Relaxed structures from a DFT study of the Ti adatom on Si-terminated C54 TiSi2(111)

They can include metastable forms and reference structures, such as a clean host or a free molecule. Learned potentials proposed many of the starting structures, and made any amorphous part.

A slab (Si66Ti25), relaxed in r2SCAN with the first 36 atoms held:
91
Lattice="7.1574 9.4709 0 -7.1147 9.4709 0 0 0 24" pbc="T T F"
Si -1.113 3.899 6.5
Si -4.671 8.634 6.5
Si 0.087 8.634 6.5
Si 4.844 8.634 6.5
Si -3.471 13.37 6.5
Si 1.287 13.37 6.5
Si 0.02 6.131 6.779
Si -3.537 10.867 6.779
Si 1.22 10.867 6.779
Si 5.977 10.867 6.779
Si -2.337 15.602 6.779
Si 2.42 15.602 6.779
Si 1.199 3.313 7.708
Si -2.359 8.048 7.708
Si 2.399 8.048 7.708
Si -1.159 12.784 7.708
Si 3.599 12.784 7.708
Si 0.041 17.519 7.708
Ti -2.336 5.523 8.034
Ti 2.421 5.523 8.034
Ti -5.893 10.258 8.034
Ti -1.136 10.258 8.034
Ti 3.621 10.258 8.034
Ti 0.064 14.994 8.034
Ti -1.157 2.704 8.963
Ti -4.715 7.44 8.963
Ti 0.043 7.44 8.963
Ti 4.8 7.44 8.963
Ti -3.515 12.175 8.963
Ti 1.243 12.175 8.963
Si 0.065 4.914 9.289
Si -3.492 9.65 9.289
Si 1.265 9.65 9.289
Si 6.023 9.65 9.289
Si -2.292 14.385 9.289
Si 2.465 14.385 9.289
Si 1.242 2.141 10.188
Si -2.31 6.868 10.193
Si 2.422 6.891 10.216
Si -1.099 11.593 10.213
Si 3.662 11.613 10.188
Si 0.089 16.347 10.171
Si 3.58 9.087 10.428
Si -2.358 4.367 10.483
Si 2.382 4.373 10.467
Si -5.926 9.114 10.475
Si -1.145 9.105 10.525
Si 0.032 13.829 10.484
Si 0.011 6.291 11.448
Si -3.58 10.97 11.43
Si 5.978 11.015 11.405
Si -2.344 15.685 11.357
Si 1.247 11.006 11.497
Si 2.381 15.715 11.453
Ti 5.985 8.454 11.748
Ti 0.032 3.742 11.777
Ti -3.526 8.45 11.771
Ti -2.341 13.171 11.766
Ti 2.452 13.22 11.77
Ti 1.261 8.502 11.976
Ti 3.724 10.345 12.559
Ti -0.065 15.197 12.622
Ti 2.395 5.629 12.681
Ti -2.411 5.691 12.68
Ti -5.961 10.4 12.699
Si 3.695 7.816 12.796
Ti -1.228 10.447 12.752
Si -5.902 7.865 12.87
Si -1.166 7.893 12.937
Si -4.718 12.586 12.866
Si 4.778 12.625 12.928
Si -0.03 12.729 12.957
Si -0.196 4.923 14.022
Si -3.631 9.701 14.002
Si 6.004 9.725 13.975
Si -2.288 14.454 13.961
Si 1.737 13.989 14.145
Ti 1.774 11.34 14.168
Si -0.128 2.556 14.331
Si 1.105 7.057 14.306
Si -3.744 7.341 14.315
Si -2.573 12.107 14.349
Si -1.162 16.809 14.364
Si 2.669 9.107 14.574
Si 0.224 9.244 14.558
Si 3.557 6.766 15.022
Si 4.552 11.3 14.967
Si -4.83 11.442 15.047
Si 1.137 16.091 15.003
Si -1.483 6.572 15.123
Si -0.44 11.547 15.241

A slab (Si66Ti25), relaxed in r2SCAN with the first 36 atoms held:
91
Lattice="7.1574 9.4709 0 -7.1147 9.4709 0 0 0 24" pbc="T T F"
Si -1.113 3.899 6.5
Si -4.671 8.634 6.5
Si 0.087 8.634 6.5
Si 4.844 8.634 6.5
Si -3.471 13.37 6.5
Si 1.287 13.37 6.5
Si 0.02 6.131 6.779
Si -3.537 10.867 6.779
Si 1.22 10.867 6.779
Si 5.977 10.867 6.779
Si -2.337 15.602 6.779
Si 2.42 15.602 6.779
Si 1.199 3.313 7.708
Si -2.359 8.048 7.708
Si 2.399 8.048 7.708
Si -1.159 12.784 7.708
Si 3.599 12.784 7.708
Si 0.041 17.519 7.708
Ti -2.336 5.523 8.034
Ti 2.421 5.523 8.034
Ti -5.893 10.258 8.034
Ti -1.136 10.258 8.034
Ti 3.621 10.258 8.034
Ti 0.064 14.994 8.034
Ti -1.157 2.704 8.963
Ti -4.715 7.44 8.963
Ti 0.043 7.44 8.963
Ti 4.8 7.44 8.963
Ti -3.515 12.175 8.963
Ti 1.243 12.175 8.963
Si 0.065 4.914 9.289
Si -3.492 9.65 9.289
Si 1.265 9.65 9.289
Si 6.023 9.65 9.289
Si -2.292 14.385 9.289
Si 2.465 14.385 9.289
Si 1.25 2.166 10.174
Si -2.305 6.863 10.191
Si 2.442 6.892 10.194
Si -1.108 11.606 10.203
Si 3.643 11.637 10.194
Si 0.106 16.332 10.193
Si 3.59 9.101 10.433
Si -2.383 4.391 10.47
Si 2.396 4.407 10.497
Si -5.928 9.115 10.458
Si -1.166 9.123 10.459
Si 0.033 13.819 10.523
Si 6.016 10.949 11.387
Si -3.596 10.988 11.403
Si -2.251 15.668 11.378
Si 2.387 15.725 11.423
Si 0.077 6.251 11.469
Si 1.15 10.991 11.476
Ti -3.536 8.456 11.718
Ti 0.028 3.726 11.776
Ti 6.047 8.474 11.794
Ti -2.338 13.174 11.766
Ti 2.416 13.185 11.839
Ti 1.27 8.497 11.853
Ti -5.957 10.412 12.65
Ti 3.604 10.37 12.61
Si -2.249 3.122 12.682
Ti -2.404 5.667 12.735
Ti 2.386 5.703 12.748
Si 3.799 7.809 12.726
Si -1.209 7.853 12.712
Ti -1.287 10.416 12.69
Ti 0.023 15.163 12.722
Si -5.845 7.898 12.903
Si -4.719 12.616 12.856
Si -0.058 12.653 13.041
Si -3.636 9.732 13.885
Si 0.124 5.09 14.01
Si 5.876 9.922 14.029
Si -2.221 14.463 13.961
Si 2.322 14.636 13.964
Ti 1.502 10.927 14.086
Si 0.072 2.644 14.316
Si -2.599 12.109 14.311
Si -1.154 16.917 14.314
Si -3.589 7.373 14.352
Si 2.281 8.489 14.364
Si -0.132 8.897 14.527
Si 3.494 12.639 14.485
Si -1.26 6.775 15.062
Si 3.765 6.765 15.102
Si -4.793 11.403 15.054
Si 1.185 16.338 15.117
Si 3.827 10.314 15.287
Si -0.59 11.318 15.26

A slab (Si66Ti25), relaxed in r2SCAN with the first 36 atoms held:
91
Lattice="7.1574 9.4709 0 -7.1147 9.4709 0 0 0 24" pbc="T T F"
Si -1.113 3.899 6.5
Si -4.671 8.634 6.5
Si 0.087 8.634 6.5
Si 4.844 8.634 6.5
Si -3.471 13.37 6.5
Si 1.287 13.37 6.5
Si 0.02 6.131 6.779
Si -3.537 10.867 6.779
Si 1.22 10.867 6.779
Si 5.977 10.867 6.779
Si -2.337 15.602 6.779
Si 2.42 15.602 6.779
Si 1.199 3.313 7.708
Si -2.359 8.048 7.708
Si 2.399 8.048 7.708
Si -1.159 12.784 7.708
Si 3.599 12.784 7.708
Si 0.041 17.519 7.708
Ti -2.336 5.523 8.034
Ti 2.421 5.523 8.034
Ti -5.893 10.258 8.034
Ti -1.136 10.258 8.034
Ti 3.621 10.258 8.034
Ti 0.064 14.994 8.034
Ti -1.157 2.704 8.963
Ti -4.715 7.44 8.963
Ti 0.043 7.44 8.963
Ti 4.8 7.44 8.963
Ti -3.515 12.175 8.963
Ti 1.243 12.175 8.963
Si 0.065 4.914 9.289
Si -3.492 9.65 9.289
Si 1.265 9.65 9.289
Si 6.023 9.65 9.289
Si -2.292 14.385 9.289
Si 2.465 14.385 9.289
Si 1.238 2.132 10.187
Si -2.305 6.87 10.175
Si 2.453 6.88 10.186
Si -1.12 11.607 10.184
Si 3.627 11.622 10.191
Si 0.089 16.328 10.202
Si -2.377 4.35 10.459
Si 2.379 4.374 10.466
Si -5.923 9.095 10.483
Si -1.169 9.106 10.47
Si 3.596 9.131 10.492
Si 0.029 13.825 10.528
Si 0.015 6.263 11.394
Si -3.584 10.983 11.412
Si 5.949 10.976 11.427
Si -2.362 15.698 11.443
Si 1.209 11.005 11.493
Si 2.423 15.707 11.47
Ti 1.228 8.473 11.737
Ti 0.023 3.72 11.758
Ti -3.517 8.448 11.763
Ti 6.004 8.43 11.798
Ti -2.328 13.178 11.773
Ti 2.426 13.202 11.793
Ti -2.26 5.692 12.598
Ti 2.341 5.679 12.666
Ti -5.953 10.403 12.682
Ti -1.25 10.402 12.686
Ti 3.604 10.415 12.743
Si 3.61 7.867 12.81
Ti -0.029 15.143 12.804
Si -2.326 3.165 12.919
Si -5.886 7.867 12.915
Si -1.078 7.897 12.877
Si -4.692 12.61 12.862
Si 0.059 12.594 12.943
Si 0.061 5.02 13.949
Si -3.634 9.745 13.921
Si 1.254 9.848 13.931
Si 6.03 9.797 13.973
Si -2.401 14.412 14.013
Si 3.189 14.27 14.076
Si -0.119 2.606 14.335
Si -3.36 7.361 14.285
Si 1.138 7.426 14.263
Si -2.514 12.018 14.314
Si -1.425 16.973 14.418
Si 1.599 15.974 14.898
Si 3.417 6.711 14.974
Si -0.24 11.324 15.016
Si -4.841 11.448 15.011
Si 4.717 11.464 15.033
Si -1.103 6.73 15.069
Ti 1.199 13.441 15.073
Si -0.531 15.18 15.626

A slab (Si66Ti25), relaxed in r2SCAN with the first 36 atoms held:
91
Lattice="7.1574 9.4709 0 -7.1147 9.4709 0 0 0 24" pbc="T T F"
Si -1.113 3.899 6.5
Si -4.671 8.634 6.5
Si 0.087 8.634 6.5
Si 4.844 8.634 6.5
Si -3.471 13.37 6.5
Si 1.287 13.37 6.5
Si 0.02 6.131 6.779
Si -3.537 10.867 6.779
Si 1.22 10.867 6.779
Si 5.977 10.867 6.779
Si -2.337 15.602 6.779
Si 2.42 15.602 6.779
Si 1.199 3.313 7.708
Si -2.359 8.048 7.708
Si 2.399 8.048 7.708
Si -1.159 12.784 7.708
Si 3.599 12.784 7.708
Si 0.041 17.519 7.708
Ti -2.336 5.523 8.034
Ti 2.421 5.523 8.034
Ti -5.893 10.258 8.034
Ti -1.136 10.258 8.034
Ti 3.621 10.258 8.034
Ti 0.064 14.994 8.034
Ti -1.157 2.704 8.963
Ti -4.715 7.44 8.963
Ti 0.043 7.44 8.963
Ti 4.8 7.44 8.963
Ti -3.515 12.175 8.963
Ti 1.243 12.175 8.963
Si 0.065 4.914 9.289
Si -3.492 9.65 9.289
Si 1.265 9.65 9.289
Si 6.023 9.65 9.289
Si -2.292 14.385 9.289
Si 2.465 14.385 9.289
Si 1.241 2.135 10.195
Si -2.309 6.867 10.196
Si 2.442 6.88 10.174
Si -1.112 11.595 10.192
Si 3.637 11.623 10.212
Si 0.095 16.337 10.181
Si 0.029 13.844 10.448
Si -2.373 4.34 10.485
Si 2.38 4.379 10.468
Si -5.919 9.102 10.485
Si -1.166 9.104 10.494
Si 3.592 9.114 10.479
Si 0.012 6.266 11.408
Si 4.71 6.251 11.403
Si -3.567 10.976 11.426
Si 5.971 10.973 11.443
Si 1.285 10.981 11.498
Si 2.4 15.707 11.464
Ti 5.983 8.434 11.733
Ti -2.35 13.192 11.729
Ti 0.031 3.723 11.789
Ti -3.512 8.438 11.807
Ti 1.249 8.46 11.758
Ti 2.443 13.216 11.883
Ti -2.288 5.696 12.617
Ti -0.081 15.171 12.631
Ti 2.361 5.68 12.684
Ti -5.912 10.402 12.695
Ti -1.203 10.421 12.728
Ti 3.622 10.379 12.723
Si 0.008 12.63 12.737
Si -1.078 7.889 12.923
Si 3.633 7.864 12.869
Si -4.661 12.616 12.865
Si 1.252 17.328 12.9
Si -2.357 3.145 12.982
Si 6.139 9.68 13.929
Si 1.333 9.824 13.923
Si -2.378 14.479 13.93
Si 0.051 5.045 13.963
Si -3.563 9.725 14.002
Si -0.031 2.608 14.329
Si -3.584 7.275 14.333
Si 1.15 7.416 14.301
Si -2.425 12.105 14.35
Si 3.456 14.144 14.346
Si -1.251 16.825 14.31
Si 1.05 13.866 14.495
Ti 2.522 11.934 14.93
Si 3.53 6.723 15.026
Si -0.08 11.436 14.998
Si -4.778 11.477 15.025
Si 1.06 16.198 15.05
Si -1.147 6.749 15.079
Si 4.957 11.309 15.092

A slab (Si66Ti25), relaxed in r2SCAN with the first 36 atoms held:
91
Lattice="7.1574 9.4709 0 -7.1147 9.4709 0 0 0 24" pbc="T T F"
Si -1.113 3.899 6.5
Si -4.671 8.634 6.5
Si 0.087 8.634 6.5
Si 4.844 8.634 6.5
Si -3.471 13.37 6.5
Si 1.287 13.37 6.5
Si 0.02 6.131 6.779
Si -3.537 10.867 6.779
Si 1.22 10.867 6.779
Si 5.977 10.867 6.779
Si -2.337 15.602 6.779
Si 2.42 15.602 6.779
Si 1.199 3.313 7.708
Si -2.359 8.048 7.708
Si 2.399 8.048 7.708
Si -1.159 12.784 7.708
Si 3.599 12.784 7.708
Si 0.041 17.519 7.708
Ti -2.336 5.523 8.034
Ti 2.421 5.523 8.034
Ti -5.893 10.258 8.034
Ti -1.136 10.258 8.034
Ti 3.621 10.258 8.034
Ti 0.064 14.994 8.034
Ti -1.157 2.704 8.963
Ti -4.715 7.44 8.963
Ti 0.043 7.44 8.963
Ti 4.8 7.44 8.963
Ti -3.515 12.175 8.963
Ti 1.243 12.175 8.963
Si 0.065 4.914 9.289
Si -3.492 9.65 9.289
Si 1.265 9.65 9.289
Si 6.023 9.65 9.289
Si -2.292 14.385 9.289
Si 2.465 14.385 9.289
Si 1.274 2.144 10.184
Si -2.307 6.883 10.199
Si 2.439 6.896 10.21
Si -1.11 11.606 10.213
Si 3.635 11.623 10.165
Si 0.081 16.348 10.197
Si -2.405 4.431 10.405
Si 2.393 4.372 10.463
Si -5.922 9.103 10.472
Si -1.153 9.126 10.482
Si 3.599 9.089 10.461
Si 0.032 13.837 10.484
Si -1.062 1.451 11.383
Si 0.058 6.267 11.428
Si 4.719 6.28 11.417
Si -3.572 10.982 11.426
Si 1.23 10.969 11.47
Si 2.396 15.689 11.466
Ti -3.543 8.454 11.743
Ti 0.071 3.746 11.789
Ti 6.01 8.467 11.819
Ti -2.325 13.197 11.781
Ti 2.429 13.19 11.787
Ti 1.247 8.492 11.91
Si -2.262 3.145 12.452
Ti 3.659 10.44 12.591
Ti -2.37 5.639 12.731
Ti 2.406 5.634 12.65
Ti -5.933 10.383 12.684
Ti -1.241 10.409 12.723
Ti -0.059 15.175 12.652
Si -1.224 7.849 12.768
Si -5.883 7.836 12.884
Si -4.678 12.581 12.908
Si -0.024 12.635 12.851
Si 3.66 7.909 12.952
Si 0.047 5.102 13.993
Si -3.605 9.667 13.971
Si -2.328 14.483 13.986
Si 5.972 9.912 14.054
Ti 1.575 11.038 14.107
Si 0.236 2.677 14.334
Si 1.502 7.232 14.312
Si -3.702 7.324 14.314
Si 3.601 12.939 14.342
Si 1.42 13.796 14.308
Si -2.521 12.097 14.352
Si -1.121 16.916 14.356
Si -0.136 8.871 14.628
Si 1.187 16.083 15.041
Si -1.383 6.709 15.116
Si 3.704 6.732 15.146
Si -4.698 11.396 15.13
Si 4.007 10.693 15.154
Si -0.53 11.204 15.329

A slab (Si66Ti25), relaxed in r2SCAN with the first 36 atoms held:
91
Lattice="7.1574 9.4709 0 -7.1147 9.4709 0 0 0 24" pbc="T T F"
Si -1.113 3.899 6.5
Si -4.671 8.634 6.5
Si 0.087 8.634 6.5
Si 4.844 8.634 6.5
Si -3.471 13.37 6.5
Si 1.287 13.37 6.5
Si 0.02 6.131 6.779
Si -3.537 10.867 6.779
Si 1.22 10.867 6.779
Si 5.977 10.867 6.779
Si -2.337 15.602 6.779
Si 2.42 15.602 6.779
Si 1.199 3.313 7.708
Si -2.359 8.048 7.708
Si 2.399 8.048 7.708
Si -1.159 12.784 7.708
Si 3.599 12.784 7.708
Si 0.041 17.519 7.708
Ti -2.336 5.523 8.034
Ti 2.421 5.523 8.034
Ti -5.893 10.258 8.034
Ti -1.136 10.258 8.034
Ti 3.621 10.258 8.034
Ti 0.064 14.994 8.034
Ti -1.157 2.704 8.963
Ti -4.715 7.44 8.963
Ti 0.043 7.44 8.963
Ti 4.8 7.44 8.963
Ti -3.515 12.175 8.963
Ti 1.243 12.175 8.963
Si 0.065 4.914 9.289
Si -3.492 9.65 9.289
Si 1.265 9.65 9.289
Si 6.023 9.65 9.289
Si -2.292 14.385 9.289
Si 2.465 14.385 9.289
Si 1.267 2.145 10.187
Si -2.313 6.862 10.203
Si 2.44 6.894 10.211
Si -1.115 11.607 10.214
Si 3.654 11.621 10.184
Si 0.089 16.346 10.187
Si -2.378 4.387 10.463
Si 2.395 4.376 10.461
Si -5.923 9.102 10.465
Si -1.161 9.128 10.483
Si 3.587 9.095 10.455
Si 0.041 13.822 10.484
Si -1.103 1.479 11.382
Si 0.046 6.263 11.427
Si 4.748 6.281 11.404
Si -3.569 10.99 11.414
Si 2.401 15.677 11.447
Si 1.213 10.979 11.499
Ti -3.547 8.454 11.737
Ti 0.064 3.738 11.794
Ti 6.028 8.47 11.816
Ti -2.322 13.208 11.796
Ti 2.461 13.179 11.809
Ti 1.229 8.483 11.892
Ti 2.413 5.656 12.647
Ti 3.654 10.447 12.576
Ti -0.053 15.152 12.623
Si -2.203 3.134 12.682
Ti -2.39 5.665 12.733
Ti -5.926 10.376 12.672
Ti -1.258 10.425 12.729
Si -1.227 7.86 12.761
Si 3.658 7.951 12.927
Si -4.691 12.588 12.878
Si -0.032 12.642 12.944
Si 1.282 17.285 12.867
Si 0.019 5.049 14.006
Si -3.595 9.7 13.967
Si -2.319 14.592 14
Si 5.838 9.903 14.06
Ti 1.556 11.008 14.17
Si 1.567 13.878 14.18
Si 0.052 2.599 14.328
Si 1.38 7.134 14.307
Si -3.709 7.366 14.3
Si -0.995 16.871 14.301
Si -2.573 12.172 14.371
Si 3.545 12.632 14.478
Si -0.099 8.906 14.59
Si 3.605 9.549 14.982
Si -1.365 6.731 15.102
Si -4.777 11.412 15.057
Si 1.225 16.074 15.056
Si 3.647 6.912 15.175
Si -0.575 11.297 15.308

A slab (Si88Ti32), relaxed in r2SCAN with the first 48 atoms held:
120
Lattice="-1.1573 14.2064 0 -13.072 4.7355 0 0 0 24" pbc="T T F"
Si -10.628 3.899 6.5
Si -5.871 3.899 6.5
Si -1.113 3.899 6.5
Si -9.428 8.634 6.5
Si -4.671 8.634 6.5
Si -12.985 13.37 6.5
Si -8.228 13.37 6.5
Si -3.471 13.37 6.5
Si -1.18 1.396 6.779
Si -9.495 6.131 6.779
Si -4.737 6.131 6.779
Si -13.052 10.867 6.779
Si -8.295 10.867 6.779
Si -3.537 10.867 6.779
Si -11.852 15.602 6.779
Si -7.095 15.602 6.779
Si -8.316 3.313 7.708
Si -3.559 3.313 7.708
Si -11.873 8.048 7.708
Si -7.116 8.048 7.708
Si -2.359 8.048 7.708
Si -10.673 12.784 7.708
Si -5.916 12.784 7.708
Si -1.159 12.784 7.708
Ti -11.851 5.523 8.034
Ti -7.093 5.523 8.034
Ti -2.336 5.523 8.034
Ti -10.651 10.258 8.034
Ti -5.893 10.258 8.034
Ti -1.136 10.258 8.034
Ti -9.451 14.994 8.034
Ti -4.693 14.994 8.034
Ti -5.915 2.704 8.963
Ti -1.157 2.704 8.963
Ti -9.472 7.44 8.963
Ti -4.715 7.44 8.963
Ti -13.029 12.175 8.963
Ti -8.272 12.175 8.963
Ti -3.515 12.175 8.963
Ti -11.829 16.911 8.963
Si -9.449 4.914 9.289
Si -4.692 4.914 9.289
Si -13.007 9.65 9.289
Si -8.249 9.65 9.289
Si -3.492 9.65 9.289
Si -11.807 14.385 9.289
Si -7.049 14.385 9.289
Si -2.292 14.385 9.289
Si -3.516 2.132 10.192
Si -11.83 6.867 10.192
Si -7.073 6.867 10.192
Si -2.316 6.867 10.192
Si -10.63 11.603 10.192
Si -5.873 11.603 10.192
Si -1.116 11.603 10.192
Si -9.43 16.338 10.192
Si -11.882 4.369 10.485
Si -7.124 4.369 10.485
Si -2.367 4.369 10.485
Si -10.682 9.105 10.485
Si -5.924 9.105 10.485
Si -1.167 9.105 10.485
Si -9.482 13.84 10.485
Si -4.724 13.84 10.485
Si -1.21 1.519 11.436
Si -9.525 6.254 11.436
Si -4.768 6.254 11.436
Si -13.082 10.99 11.436
Si -8.325 10.99 11.436
Si -3.568 10.99 11.436
Si -11.882 15.725 11.436
Si -7.125 15.725 11.436
Ti -9.472 3.717 11.769
Ti -4.715 3.717 11.769
Ti -13.029 8.453 11.769
Ti -8.272 8.453 11.769
Ti -3.515 8.453 11.769
Ti -11.829 13.188 11.769
Ti -7.072 13.188 11.769
Ti -2.315 13.188 11.769
Ti -11.907 5.681 12.698
Ti -7.15 5.681 12.698
Ti -2.392 5.681 12.698
Ti -10.707 10.416 12.698
Ti -5.95 10.416 12.698
Ti -1.192 10.416 12.698
Ti -9.507 15.152 12.698
Ti -4.75 15.152 12.698
Si -7.065 3.143 12.9
Si -2.308 3.143 12.9
Si -10.622 7.879 12.9
Si -5.865 7.879 12.9
Si -1.108 7.879 12.9
Si -9.422 12.614 12.9
Si -4.665 12.614 12.9
Si -12.98 17.349 12.9
Si -9.525 5.016 13.964
Si -4.768 5.016 13.964
Si -13.083 9.752 13.964
Si -8.325 9.752 13.964
Si -3.568 9.752 13.964
Si -11.883 14.487 13.964
Si -7.126 14.487 13.964
Si -2.368 14.487 13.964
Si -4.818 2.619 14.335
Si -13.133 7.355 14.335
Si -8.375 7.355 14.335
Si -3.618 7.355 14.335
Si -11.933 12.09 14.335
Si -7.175 12.09 14.335
Si -2.418 12.09 14.335
Si -10.733 16.826 14.335
Si -2.425 1.993 15.05
Si -10.739 6.729 15.05
Si -5.982 6.729 15.05
Si -1.225 6.729 15.05
Si -9.539 11.464 15.05
Si -4.782 11.464 15.05
Si -13.097 16.2 15.05
Si -8.339 16.2 15.05

A slab (Si88Ti33), relaxed in r2SCAN with the first 48 atoms held:
121
Lattice="-1.1573 14.2064 0 -13.072 4.7355 0 0 0 24" pbc="T T F"
Si -10.628 3.899 6.5
Si -5.871 3.899 6.5
Si -1.113 3.899 6.5
Si -9.428 8.634 6.5
Si -4.671 8.634 6.5
Si -12.985 13.37 6.5
Si -8.228 13.37 6.5
Si -3.471 13.37 6.5
Si -1.18 1.396 6.779
Si -9.495 6.131 6.779
Si -4.737 6.131 6.779
Si -13.052 10.867 6.779
Si -8.295 10.867 6.779
Si -3.537 10.867 6.779
Si -11.852 15.602 6.779
Si -7.095 15.602 6.779
Si -8.316 3.313 7.708
Si -3.559 3.313 7.708
Si -11.873 8.048 7.708
Si -7.116 8.048 7.708
Si -2.359 8.048 7.708
Si -10.673 12.784 7.708
Si -5.916 12.784 7.708
Si -1.159 12.784 7.708
Ti -11.851 5.523 8.034
Ti -7.093 5.523 8.034
Ti -2.336 5.523 8.034
Ti -10.651 10.258 8.034
Ti -5.893 10.258 8.034
Ti -1.136 10.258 8.034
Ti -9.451 14.994 8.034
Ti -4.693 14.994 8.034
Ti -5.915 2.704 8.963
Ti -1.157 2.704 8.963
Ti -9.472 7.44 8.963
Ti -4.715 7.44 8.963
Ti -13.029 12.175 8.963
Ti -8.272 12.175 8.963
Ti -3.515 12.175 8.963
Ti -11.829 16.911 8.963
Si -9.449 4.914 9.289
Si -4.692 4.914 9.289
Si -13.007 9.65 9.289
Si -8.249 9.65 9.289
Si -3.492 9.65 9.289
Si -11.807 14.385 9.289
Si -7.049 14.385 9.289
Si -2.292 14.385 9.289
Si -3.524 2.132 10.184
Si -11.837 6.862 10.189
Si -7.081 6.876 10.205
Si -2.313 6.868 10.194
Si -10.631 11.591 10.207
Si -5.864 11.6 10.195
Si -1.112 11.599 10.182
Si -9.431 16.334 10.187
Si -11.882 4.365 10.477
Si -7.134 4.369 10.479
Si -2.384 4.373 10.471
Si -10.688 9.087 10.504
Si -5.929 9.091 10.49
Si -1.168 9.107 10.478
Si -9.484 13.835 10.483
Si -4.723 13.838 10.478
Si -1.225 1.508 11.429
Si -4.763 6.265 11.44
Si -13.071 10.982 11.436
Si -3.552 11 11.427
Si -11.883 15.726 11.43
Si -7.134 15.728 11.425
Si -9.523 6.248 11.473
Si -8.303 10.987 11.46
Ti -13.069 8.449 11.739
Ti -9.481 3.71 11.756
Ti -4.729 3.72 11.75
Ti -8.294 8.447 11.832
Ti -3.507 8.46 11.775
Ti -11.837 13.199 11.754
Ti -7.065 13.196 11.772
Ti -2.301 13.187 11.753
Ti -11.936 5.666 12.701
Ti -7.117 5.666 12.693
Ti -2.372 5.669 12.691
Ti -10.678 10.402 12.737
Ti -5.883 10.434 12.665
Ti -1.188 10.415 12.691
Ti -9.511 15.16 12.686
Ti -4.776 15.155 12.68
Si -7.075 3.141 12.897
Si -2.341 3.13 12.869
Si -10.719 7.887 12.908
Si -1.09 7.871 12.886
Si -9.44 12.634 12.905
Si -4.641 12.636 12.914
Si -12.977 17.343 12.892
Si -5.86 7.902 12.967
Si -9.46 4.998 13.942
Si -11.875 14.518 13.937
Si -7.137 14.521 13.934
Si -2.427 14.472 13.929
Si -4.711 4.992 13.952
Si -12.935 9.699 13.992
Si -7.909 9.818 14.009
Si -3.544 9.758 13.966
Si -4.83 2.617 14.315
Si -13.227 7.33 14.266
Si -3.553 7.353 14.329
Si -7.081 12.143 14.324
Si -2.401 12.091 14.318
Si -11.917 12.151 14.31
Si -10.734 16.835 14.315
Si -8.222 7.174 14.402
Si -2.451 1.973 15.04
Si -10.896 6.617 15.008
Si -1.164 6.685 15.011
Si -9.508 11.456 15.04
Si -5.867 6.67 15.114
Ti -9.822 8.908 15.108
Si -4.729 11.476 15.078
Si -13.088 16.215 15.052
Si -8.344 16.207 15.061

A slab (Si88Ti33), relaxed in r2SCAN with the first 48 atoms held:
121
Lattice="-1.1573 14.2064 0 -13.072 4.7355 0 0 0 24" pbc="T T F"
Si -10.628 3.899 6.5
Si -5.871 3.899 6.5
Si -1.113 3.899 6.5
Si -9.428 8.634 6.5
Si -4.671 8.634 6.5
Si -12.985 13.37 6.5
Si -8.228 13.37 6.5
Si -3.471 13.37 6.5
Si -1.18 1.396 6.779
Si -9.495 6.131 6.779
Si -4.737 6.131 6.779
Si -13.052 10.867 6.779
Si -8.295 10.867 6.779
Si -3.537 10.867 6.779
Si -11.852 15.602 6.779
Si -7.095 15.602 6.779
Si -8.316 3.313 7.708
Si -3.559 3.313 7.708
Si -11.873 8.048 7.708
Si -7.116 8.048 7.708
Si -2.359 8.048 7.708
Si -10.673 12.784 7.708
Si -5.916 12.784 7.708
Si -1.159 12.784 7.708
Ti -11.851 5.523 8.034
Ti -7.093 5.523 8.034
Ti -2.336 5.523 8.034
Ti -10.651 10.258 8.034
Ti -5.893 10.258 8.034
Ti -1.136 10.258 8.034
Ti -9.451 14.994 8.034
Ti -4.693 14.994 8.034
Ti -5.915 2.704 8.963
Ti -1.157 2.704 8.963
Ti -9.472 7.44 8.963
Ti -4.715 7.44 8.963
Ti -13.029 12.175 8.963
Ti -8.272 12.175 8.963
Ti -3.515 12.175 8.963
Ti -11.829 16.911 8.963
Si -9.449 4.914 9.289
Si -4.692 4.914 9.289
Si -13.007 9.65 9.289
Si -8.249 9.65 9.289
Si -3.492 9.65 9.289
Si -11.807 14.385 9.289
Si -7.049 14.385 9.289
Si -2.292 14.385 9.289
Si -3.507 2.123 10.195
Si -11.822 6.877 10.181
Si -7.074 6.865 10.189
Si -2.313 6.853 10.188
Si -10.63 11.604 10.195
Si -5.881 11.617 10.219
Si -1.124 11.613 10.188
Si -9.424 16.347 10.187
Si -11.883 4.383 10.474
Si -7.114 4.367 10.49
Si -2.364 4.358 10.49
Si -10.672 9.115 10.482
Si -5.923 9.1 10.488
Si -1.188 9.106 10.47
Si -9.489 13.849 10.458
Si -4.737 13.809 10.487
Si -1.179 1.539 11.419
Si -9.517 6.249 11.428
Si -4.761 6.221 11.436
Si -13.092 10.994 11.432
Si -3.558 10.97 11.445
Si -11.922 15.742 11.405
Si -8.233 10.974 11.503
Si -7.12 15.702 11.471
Ti -3.527 8.425 11.742
Ti -11.87 13.201 11.738
Ti -9.483 3.72 11.756
Ti -4.711 3.689 11.799
Ti -8.273 8.445 11.759
Ti -13.005 8.466 11.767
Ti -2.337 13.197 11.785
Ti -7.076 13.214 11.887
Ti -9.612 15.181 12.646
Ti -4.637 15.167 12.622
Ti -11.896 5.691 12.686
Ti -7.153 5.658 12.711
Ti -2.387 5.673 12.697
Ti -10.709 10.424 12.712
Ti -5.892 10.36 12.734
Ti -1.179 10.421 12.674
Si -9.498 12.632 12.751
Si -7.105 3.118 12.903
Si -2.271 3.16 12.937
Si -5.876 7.839 12.874
Si -10.61 7.88 12.889
Si -1.132 7.886 12.891
Si -12.982 17.366 12.879
Si -4.723 12.608 12.98
Si -9.526 5.041 13.948
Si -8.195 9.804 13.931
Si -11.888 14.482 13.948
Si -4.783 4.976 13.978
Si -3.369 9.657 13.955
Si -13.068 9.767 13.955
Si -2.301 14.507 13.966
Si -4.787 2.535 14.325
Si -3.643 7.31 14.314
Si -13.1 7.375 14.321
Si -8.395 7.397 14.306
Si -11.943 12.096 14.343
Si -2.392 12.076 14.334
Si -6.064 14.145 14.338
Si -10.752 16.88 14.341
Si -8.472 13.889 14.514
Ti -7.011 11.94 14.908
Si -5.985 6.714 15.046
Si -1.239 6.718 15.039
Si -10.725 6.751 15.045
Si -9.608 11.415 14.997
Si -13.099 16.206 15.021
Si -2.35 2 15.087
Si -4.571 11.3 15.09
Si -8.441 16.224 15.06
